Relaxed structures: Cr(110) on TaC(110) (rock salt structure)

The metal film is strained to fit the substrate, and the learned potential PET-MAD placed it. DFT then relaxed the substrate's upper half and the film's two nearest planes, with the rest of the film rigid.

The substrate's slab alone (36 C and 36 Ta atoms), relaxed in r2SCAN+rVV10:
72
Lattice="0 8.9085 0 -9.4489 0 0 0 0 26.8558" pbc="T T F"
C -6.299 2.229 5.5
C -3.149 2.229 5.5
C 0 2.229 5.5
C -6.299 6.683 5.5
C -3.149 6.683 5.5
C 0 6.683 5.5
Ta -6.299 0.002 5.688
Ta -3.149 0.002 5.688
Ta 0 0.002 5.688
Ta -6.299 4.457 5.688
Ta -3.149 4.457 5.688
Ta 0 4.457 5.688
Ta -7.873 2.229 6.974
Ta -4.724 2.229 6.974
Ta -1.574 2.229 6.974
Ta -7.873 6.683 6.974
Ta -4.724 6.683 6.974
Ta -1.574 6.683 6.974
C -7.874 0.002 7.067
C -4.724 0.002 7.067
C -1.574 0.002 7.067
C -7.874 4.456 7.067
C -4.724 4.456 7.067
C -1.574 4.456 7.067
Ta -6.299 0 8.652
Ta -3.15 0 8.652
Ta 0 0 8.652
C -6.299 2.227 8.652
C -3.15 2.227 8.652
C 0 2.227 8.652
Ta -6.299 4.454 8.652
Ta -3.15 4.454 8.652
Ta 0 4.454 8.652
C -6.299 6.681 8.652
C -3.15 6.681 8.652
C 0 6.681 8.652
C -7.874 -0.001 10.236
C -4.724 -0.001 10.236
C -1.575 -0.001 10.236
C -7.874 4.454 10.236
C -4.724 4.454 10.236
C -1.575 4.454 10.236
Ta -7.874 2.226 10.264
Ta -4.724 2.226 10.264
Ta -1.575 2.226 10.264
Ta -7.874 6.681 10.264
Ta -4.724 6.681 10.264
Ta -1.575 6.681 10.264
C -6.299 2.227 11.828
C -3.15 2.227 11.828
C 0 2.227 11.828
C -6.299 6.682 11.828
C -3.15 6.682 11.828
C 0 6.682 11.828
Ta -6.299 0 11.922
Ta -3.15 0 11.922
Ta 0 0 11.922
Ta -6.299 4.455 11.922
Ta -3.15 4.455 11.922
Ta 0 4.455 11.922
Ta -7.874 2.228 13.212
Ta -4.724 2.228 13.212
Ta -1.575 2.228 13.212
Ta -7.874 6.682 13.212
Ta -4.724 6.682 13.212
Ta -1.575 6.682 13.212
C -7.874 0 13.406
C -4.724 0 13.406
C -1.575 0 13.406
C -7.874 4.454 13.406
C -4.724 4.454 13.406
C -1.575 4.454 13.406

The strained film alone (56 Cr atoms), relaxed in r2SCAN+rVV10:
56
Lattice="0 8.9085 0 -9.4489 0 0 0 0 26.8558" pbc="T T F"
Cr -9.393 0.125 15.626
Cr -4.669 0.125 15.626
Cr -6.694 1.397 15.626
Cr -1.969 1.397 15.626
Cr -8.718 2.67 15.626
Cr -3.994 2.67 15.626
Cr -6.019 3.943 15.626
Cr -1.294 3.943 15.626
Cr -8.043 5.215 15.626
Cr -3.319 5.215 15.626
Cr -5.344 6.488 15.626
Cr -0.619 6.488 15.626
Cr -7.368 7.761 15.626
Cr -2.644 7.761 15.626
Cr -8.043 0.761 17.732
Cr -3.319 0.761 17.732
Cr -5.344 2.034 17.732
Cr -0.619 2.034 17.732
Cr -7.369 3.306 17.732
Cr -2.644 3.306 17.732
Cr -9.393 4.579 17.732
Cr -4.669 4.579 17.732
Cr -6.694 5.852 17.732
Cr -1.969 5.852 17.732
Cr -8.718 7.124 17.732
Cr -3.994 7.124 17.732
Cr -6.019 8.397 17.732
Cr -1.294 8.397 17.732
Cr -9.393 0.125 19.839
Cr -4.669 0.125 19.839
Cr -6.694 1.397 19.839
Cr -1.969 1.397 19.839
Cr -8.718 2.67 19.839
Cr -3.994 2.67 19.839
Cr -6.019 3.943 19.839
Cr -1.294 3.943 19.839
Cr -8.043 5.215 19.839
Cr -3.319 5.215 19.839
Cr -5.344 6.488 19.839
Cr -0.619 6.488 19.839
Cr -7.369 7.761 19.839
Cr -2.644 7.761 19.839
Cr -8.043 0.761 21.922
Cr -3.319 0.761 21.922
Cr -5.344 2.034 21.922
Cr -0.619 2.034 21.922
Cr -7.369 3.306 21.922
Cr -2.644 3.306 21.922
Cr -9.393 4.579 21.922
Cr -4.669 4.579 21.922
Cr -6.694 5.852 21.922
Cr -1.969 5.852 21.922
Cr -8.718 7.124 21.922
Cr -3.994 7.124 21.922
Cr -6.019 8.397 21.922
Cr -1.294 8.397 21.922
